Relaxed crystal structures

CaBiO2Cl (P21/m), relaxed in HSE06:
{"group": "P2_1/m", "cell": {"a": 6.485, "b": 4.105, "c": 7.76, "beta": 104.67}, "sites": [["Ca", "2e", 0.1728, 0.25, 0.4223], ["Bi", "2e", 0.1728, 0.25, 0.9064], ["O", "2e", 0.9724, 0.25, 0.0972], ["O", "2e", 0.9903, 0.25, 0.646], ["Cl", "2e", 0.5569, 0.25, 0.3172]]}

BiOCl (P4/nmm), relaxed in HSE06:
{"group": "P4/nmm", "origin": 2, "cell": {"a": 3.869, "c": 7.963}, "sites": [["Bi", "2c", 0.25, 0.25, 0.1574], ["O", "2a", 0.75, 0.25, 0], ["Cl", "2c", 0.25, 0.25, 0.6699]]}

BiTaO4 (C2/c), relaxed in HSE06:
{"group": "C2/c", "cell": {"a": 12.139, "b": 4.971, "c": 5.628, "beta": 100.55}, "sites": [["Ta", "4c", 0.25, 0.25, 0], ["Bi", "4e", 0, 0.2841, 0.25], ["O", "8f", 0.1989, -0.0175, 0.7403], ["O", "8f", 0.0964, 0.408, 0.9515]]}

Bi2TaSbO8 (P-1), relaxed in HSE06:
{"group": "P-1", "cell": {"a": 6.552, "b": 4.928, "c": 5.616, "alpha": 90.08, "beta": 100.48, "gamma": 67.41}, "sites": [["Sb", "1d", 0.5, 0, 0], ["Ta", "1h", 0.5, 0.5, 0.5], ["Bi", "2i", 0.0058, 0.274, 0.2513], ["O", "2i", 0.3934, 0.7957, 0.7327], ["O", "2i", 0.3886, 0.8179, 0.2311], ["O", "2i", 0.1909, 0.313, 0.9551], ["O", "2i", 0.1957, 0.492, 0.4538]]}

YBiAl2O6 (R3), relaxed in HSE06:
{"group": "R3", "cell": {"a": 5.301, "c": 12.955}, "sites": [["Bi", "3a", 0, 0, 0.995], ["Y", "3a", 0, 0, 0.4924], ["Al", "3a", 0, 0, 0.2294], ["Al", "3a", 0, 0, 0.7276], ["O", "9b", 0.5596, 0.0061, 0.972], ["O", "9b", 0.9906, 0.4229, 0.4705]]}
